Relaxed structures from a DFT study of these cases:
- dicarbonyl(methylcyclopentadienyl)(nitrosyl)molybdenum adsorbed on a full inhibitor layer of acetylacetone (enol) (bound by Hacac → C5H7O2* + ½ H2; 2.7 per nm²) on bare W(110)
- the reaction Mo(MeCp)(CO)2(NO) → O* + C8H7MoNO2* (Mo(MeCp)(CO)2(NO) = dicarbonyl(methylcyclopentadienyl)(nitrosyl)molybdenum) at a full inhibitor layer of acetylacetone (enol) (bound by Hacac → C5H7O2* + ½ H2; 2.7 per nm²) on bare W(110)
- the reaction [C5H7O2]* + Mo(MeCp)(CO)2(NO) → [C5H7O2]Mo(MeCp)(CO)(NO)* + CO (Mo(MeCp)(CO)2(NO) = dicarbonyl(methylcyclopentadienyl)(nitrosyl)molybdenum) at a full inhibitor layer of acetylacetone (enol) (bound by Hacac → C5H7O2* + ½ H2; 2.7 per nm²) on bare W(110)
- the reaction Mo(MeCp)(CO)2(NO) → Mo(MeCp)(CO)(NO)* + CO* (Mo(MeCp)(CO)2(NO) = dicarbonyl(methylcyclopentadienyl)(nitrosyl)molybdenum) at a full inhibitor layer of acetylacetone (enol) (bound by Hacac → C5H7O2* + ½ H2; 2.7 per nm²) on bare W(110)
- dicarbonyl(methylcyclopentadienyl)(nitrosyl)molybdenum adsorbed on a full inhibitor layer of acetylacetone (enol) (bound by Hacac → C5H7O2* + ½ H2; 2.7 per nm²), less one molecule per cell, on bare W(110)
- the reaction Mo(MeCp)(CO)2(NO) → O* + C8H7MoNO2* (Mo(MeCp)(CO)2(NO) = dicarbonyl(methylcyclopentadienyl)(nitrosyl)molybdenum) at a full inhibitor layer of acetylacetone (enol) (bound by Hacac → C5H7O2* + ½ H2; 2.7 per nm²), less one molecule per cell, on bare W(110)

They can include metastable forms and reference structures, such as a clean host or a free molecule. Learned potentials proposed many of the starting structures, and made any amorphous part.

A slab (C23H28MoNO9W84), relaxed in r2SCAN+rVV10 with the first 42 atoms held:
146
Lattice="12.9382 0 0 -5.9863 11.47 0 0 0 27.5" pbc="T T F"
W 3.862 0.273 6
W 11.586 0.819 6
W 6.373 1.365 6
W 1.159 1.912 6
W 8.883 2.458 6
W 3.669 3.004 6
W -1.545 3.55 6
W 6.179 4.096 6
W 0.965 4.643 6
W 8.69 5.189 6
W 3.476 5.735 6
W -1.738 6.281 6
W 5.986 6.827 6
W 0.772 7.374 6
W 8.497 7.92 6
W 3.283 8.466 6
W -1.931 9.012 6
W 5.793 9.558 6
W 0.579 10.104 6
W -4.635 10.651 6
W 3.09 11.197 6
W 0 0 8.235
W 7.724 0.546 8.235
W 2.51 1.092 8.235
W 10.235 1.639 8.235
W 5.021 2.185 8.235
W -0.193 2.731 8.235
W 7.531 3.277 8.235
W 2.317 3.823 8.235
W 10.042 4.37 8.235
W 4.828 4.916 8.235
W -0.386 5.462 8.235
W 7.338 6.008 8.235
W 2.124 6.554 8.235
W -3.09 7.101 8.235
W 4.635 7.647 8.235
W -0.579 8.193 8.235
W 7.145 8.739 8.235
W 1.931 9.285 8.235
W -3.283 9.832 8.235
W 4.441 10.378 8.235
W -0.772 10.924 8.235
W 3.836 0.276 10.448
W 3.662 3.001 10.438
W 6.182 4.079 10.447
W 8.67 5.193 10.438
W 3.501 5.694 10.437
W 6.004 6.809 10.444
W -1.924 9.014 10.43
W 5.78 9.567 10.445
W 11.579 0.82 10.478
W 6.384 1.347 10.494
W 1.148 1.905 10.503
W 8.864 2.47 10.47
W -1.533 3.56 10.514
W 0.956 4.644 10.475
W -1.754 6.279 10.474
W 0.754 7.376 10.457
W 8.507 7.933 10.487
W 3.28 8.463 10.48
W 0.601 10.111 10.496
W -4.644 10.641 10.515
W 3.091 11.189 10.499
W 2.566 1.078 12.622
W 5.014 2.134 12.632
W 7.523 3.283 12.649
W 10.004 4.41 12.641
W 7.27 5.971 12.599
W 2.159 6.478 12.567
W -3.166 7.107 12.626
W 4.683 7.677 12.638
W -0.562 8.158 12.615
W -0.776 10.871 12.636
W 10.2 1.635 12.699
W -0.134 2.818 12.708
W 4.812 4.973 12.681
W 7.086 8.735 12.67
W -3.122 9.801 12.694
W 4.439 10.351 12.671
W 7.852 0.559 12.767
W 2.32 3.733 12.763
W -0.419 5.466 12.807
W 6.931 11.411 12.801
W 1.874 9.208 12.85
O 12.024 1.547 14.132
N 3.334 5.369 14.101
C 1.063 7.543 14.12
O -3.447 11.205 14.243
O 7.462 2.048 14.322
O -3.496 8.476 14.29
C 3.872 8.89 14.276
O -0.4 4.156 14.438
O -0.219 7.087 14.393
O 1.411 10.798 14.382
C 5.406 0.777 14.599
C 6.066 2.102 14.604
C 10.298 3.163 14.574
C 8.065 8.545 14.64
O 2.614 4.177 14.657
C -1.771 4.371 14.667
C 7.479 9.887 14.73
C 0.023 10.9 14.683
C -4.808 11.215 14.674
C 10.749 1.772 14.751
O 4.287 10.017 14.773
Mo 2.866 7.242 15.001
H 4.46 0.789 15.135
H 9.374 3.288 15.133
H 8.049 6.529 15.344
H 6.559 9.894 15.312
H 6.219 3.984 15.601
H 1.329 1.652 15.662
C 7.693 7.513 15.67
H -0.082 9.04 15.749
C 5.77 3.001 15.774
H -1.634 6.229 15.783
H 6.61 7.449 15.771
C 1.081 0.614 15.901
H 4.692 3.138 15.878
C -2.03 5.221 15.888
H -1.511 10.062 15.904
C -0.421 10.068 15.851
H 10.904 0.1 16.062
C 10.515 1.112 16.066
H 9.836 5.287 16.068
H 9.439 1.055 16.243
H 0.085 0.589 16.335
H 1.794 0.246 16.648
H 8.146 7.739 16.645
H 6.176 2.581 16.703
H -1.56 4.748 16.76
H 2.202 4.997 16.807
H 0.494 7.054 16.835
H -0.029 10.485 16.788
H 10.978 1.686 16.878
C 1.565 7.122 16.947
C 2.463 6.033 16.956
H 4.695 5.968 17.104
C 3.787 6.553 17.071
C 2.331 8.317 17.059
H 5.74 8.674 17.096
H 1.953 9.328 17.059
C 3.701 7.969 17.183
H 4.516 9.936 17.276
C 4.784 8.92 17.554
H 4.923 8.888 18.639

A slab (C23H28MoNO9W84), relaxed in r2SCAN+rVV10 with the first 42 atoms held:
146
Lattice="12.9382 0 0 -5.9863 11.47 0 0 0 27.5" pbc="T T F"
W 3.862 0.273 6
W 11.586 0.819 6
W 6.373 1.365 6
W 1.159 1.912 6
W 8.883 2.458 6
W 3.669 3.004 6
W -1.545 3.55 6
W 6.179 4.096 6
W 0.965 4.643 6
W 8.69 5.189 6
W 3.476 5.735 6
W -1.738 6.281 6
W 5.986 6.827 6
W 0.772 7.374 6
W 8.497 7.92 6
W 3.283 8.466 6
W -1.931 9.012 6
W 5.793 9.558 6
W 0.579 10.104 6
W -4.635 10.651 6
W 3.09 11.197 6
W 0 0 8.235
W 7.724 0.546 8.235
W 2.51 1.092 8.235
W 10.235 1.639 8.235
W 5.021 2.185 8.235
W -0.193 2.731 8.235
W 7.531 3.277 8.235
W 2.317 3.823 8.235
W 10.042 4.37 8.235
W 4.828 4.916 8.235
W -0.386 5.462 8.235
W 7.338 6.008 8.235
W 2.124 6.554 8.235
W -3.09 7.101 8.235
W 4.635 7.647 8.235
W -0.579 8.193 8.235
W 7.145 8.739 8.235
W 1.931 9.285 8.235
W -3.283 9.832 8.235
W 4.441 10.378 8.235
W -0.772 10.924 8.235
W 3.648 2.99 10.45
W 8.667 5.192 10.442
W 3.5 5.711 10.444
W -1.92 9.004 10.43
W 5.778 9.579 10.449
W 3.846 0.277 10.454
W 11.582 0.837 10.469
W 6.374 1.345 10.501
W 1.133 1.887 10.472
W 8.859 2.469 10.466
W -1.539 3.557 10.516
W 6.164 4.063 10.463
W 0.95 4.625 10.466
W -1.744 6.27 10.494
W 5.994 6.825 10.459
W 0.768 7.367 10.476
W 8.505 7.932 10.49
W 3.272 8.446 10.49
W 0.6 10.106 10.502
W -4.643 10.635 10.503
W 3.09 11.185 10.473
W 2.498 0.986 12.626
W 7.526 3.296 12.63
W 2.335 3.676 12.631
W 7.325 5.984 12.581
W 2.171 6.432 12.631
W -3.159 7.1 12.642
W -0.536 8.151 12.62
W 4.409 10.368 12.582
W -0.803 10.883 12.639
W 7.824 0.538 12.735
W 10.181 1.617 12.652
W 4.972 2.159 12.743
W -0.128 2.791 12.737
W 10.002 4.403 12.674
W 4.832 4.98 12.695
W 4.665 7.744 12.655
W 7.065 8.751 12.717
W -3.138 9.785 12.666
W -0.327 5.436 12.765
W 1.893 9.246 12.833
W 6.924 11.426 12.804
O 3.907 3.595 13.874
N 3.979 6.31 13.887
C 1.037 7.618 14.122
O 12.085 1.491 14.19
O 7.471 1.991 14.274
O -3.475 8.484 14.288
O 1.337 10.774 14.348
O -3.368 11.191 14.282
O -0.549 4.124 14.369
O -0.222 7.031 14.354
C 5.399 0.762 14.68
C 10.766 1.637 14.707
C 6.103 2.044 14.655
C 10.258 3.005 14.657
C -1.925 4.264 14.687
C 8.092 8.571 14.655
C 7.522 9.938 14.727
C -0.049 10.867 14.69
C -4.722 11.243 14.679
H 4.459 0.81 15.224
H 9.306 3.066 15.176
Mo 2.809 7.332 15.158
H 6.674 9.971 15.404
H 8.046 6.596 15.467
H 6.262 3.974 15.574
C 2.019 5.545 15.563
H 4.716 11.191 15.624
H 1.427 1.681 15.673
H -1.765 6.141 15.75
H -0.185 8.975 15.71
C 5.906 2.968 15.824
C 7.756 7.611 15.76
C -0.473 10.014 15.85
C 1.154 0.647 15.902
C 10.426 0.752 15.855
C -2.136 5.128 15.904
H 5.066 9.149 15.913
H -1.56 10.053 15.943
H 9.348 0.784 16.017
O 1.635 4.56 16.022
H 6.686 7.612 15.952
H 4.851 3.041 16.084
H 9.738 5.176 16.137
H 2.547 10.131 16.097
H 0.15 0.645 16.316
C 4.235 8.679 16.408
C 2.903 9.198 16.502
H 1.844 0.261 16.663
H 6.468 2.597 16.69
H 8.291 7.873 16.683
H 10.928 1.057 16.781
H -1.61 4.689 16.761
H -0.028 10.389 16.781
H 5.103 6.749 17.137
C 4.26 7.419 17.056
C 2.129 8.253 17.229
H 1.087 8.341 17.489
C 2.966 7.16 17.58
H 3.168 5.125 18.235
H 1.54 5.788 18.412
C 2.601 6.024 18.473
H 2.827 6.302 19.506

A slab (C23H28MoNO9W84), relaxed in r2SCAN+rVV10 with the first 42 atoms held:
146
Lattice="12.9382 0 0 -5.9863 11.47 0 0 0 27.5" pbc="T T F"
W 3.862 0.273 6
W 11.586 0.819 6
W 6.373 1.365 6
W 1.159 1.912 6
W 8.883 2.458 6
W 3.669 3.004 6
W -1.545 3.55 6
W 6.179 4.096 6
W 0.965 4.643 6
W 8.69 5.189 6
W 3.476 5.735 6
W -1.738 6.281 6
W 5.986 6.827 6
W 0.772 7.374 6
W 8.497 7.92 6
W 3.283 8.466 6
W -1.931 9.012 6
W 5.793 9.558 6
W 0.579 10.104 6
W -4.635 10.651 6
W 3.09 11.197 6
W 0 0 8.235
W 7.724 0.546 8.235
W 2.51 1.092 8.235
W 10.235 1.639 8.235
W 5.021 2.185 8.235
W -0.193 2.731 8.235
W 7.531 3.277 8.235
W 2.317 3.823 8.235
W 10.042 4.37 8.235
W 4.828 4.916 8.235
W -0.386 5.462 8.235
W 7.338 6.008 8.235
W 2.124 6.554 8.235
W -3.09 7.101 8.235
W 4.635 7.647 8.235
W -0.579 8.193 8.235
W 7.145 8.739 8.235
W 1.931 9.285 8.235
W -3.283 9.832 8.235
W 4.441 10.378 8.235
W -0.772 10.924 8.235
W 3.839 0.268 10.45
W 3.671 2.991 10.419
W 6.177 4.063 10.44
W 8.666 5.198 10.427
W 3.49 5.684 10.439
W -1.924 9.006 10.429
W 5.784 9.563 10.449
W 11.58 0.824 10.471
W 6.386 1.338 10.495
W 1.158 1.924 10.527
W 8.863 2.465 10.461
W -1.54 3.56 10.512
W 0.956 4.642 10.482
W -1.751 6.276 10.481
W 5.991 6.811 10.451
W 0.762 7.375 10.468
W 8.504 7.935 10.487
W 3.285 8.455 10.51
W 0.602 10.104 10.491
W -4.644 10.64 10.518
W 3.085 11.194 10.489
W 2.576 1.048 12.617
W 4.989 2.138 12.629
W 7.524 3.295 12.622
W 9.976 4.414 12.637
W 4.815 4.917 12.64
W 7.291 5.97 12.569
W 2.142 6.418 12.58
W -3.17 7.106 12.636
W -0.565 8.151 12.62
W 4.443 10.396 12.633
W -0.791 10.852 12.63
W 10.176 1.66 12.707
W -0.185 2.807 12.693
W 4.661 7.688 12.707
W 7.068 8.728 12.68
W -3.135 9.789 12.7
W 7.824 0.569 12.766
W -0.37 5.455 12.777
W 6.929 11.409 12.807
W 1.88 9.25 12.866
W 2.345 3.685 13.022
N 3.872 6.147 13.884
O 11.977 1.548 14.136
C 1.071 7.54 14.098
O -3.504 11.187 14.235
O 7.347 2.046 14.272
O -3.523 8.466 14.298
C 3.746 9.116 14.291
O -0.495 4.164 14.402
O -0.205 7.084 14.395
O 1.347 10.811 14.383
C 5.333 0.754 14.641
C 5.957 2.08 14.621
C 10.232 3.161 14.581
C -1.864 4.376 14.658
C 8.043 8.538 14.664
O 4.308 10.19 14.745
C -0.045 10.891 14.694
C -4.855 11.201 14.695
C 10.706 1.776 14.767
O 2.344 3.695 14.759
C 7.451 9.869 14.756
Mo 2.896 7.441 14.998
H 9.301 3.269 15.133
H 4.375 0.754 15.156
H 6.523 9.869 15.327
H 7.963 6.513 15.365
H 6.112 3.979 15.578
H 1.32 1.632 15.693
C 7.671 7.515 15.701
H -0.135 9.001 15.701
C 5.695 2.989 15.787
H -1.688 6.238 15.758
C -0.488 10.02 15.833
C 1.05 0.598 15.923
H 4.618 3.097 15.933
C -2.096 5.236 15.875
H 6.593 7.512 15.857
H -1.578 9.995 15.869
C 10.499 1.173 16.116
H 9.773 5.314 16.072
H 10.86 0.153 16.166
H 9.427 1.159 16.323
H 0.052 0.585 16.351
H 1.773 5.217 16.62
H 2.328 10.396 16.595
H 1.75 0.211 16.674
H 6.148 2.596 16.707
H -1.616 4.766 16.743
H 4.43 5.506 16.701
H 8.18 7.721 16.653
C 2.3 6.135 16.841
H -0.114 10.41 16.787
H 10.993 1.784 16.881
C 3.709 6.29 16.872
C 1.723 7.422 17.04
H 0.664 7.63 17.068
C 3.994 7.663 17.092
H 4.972 8.115 17.17
C 2.766 8.376 17.205
C 2.633 9.838 17.483
H 3.588 10.246 17.815
H 1.894 10.013 18.267
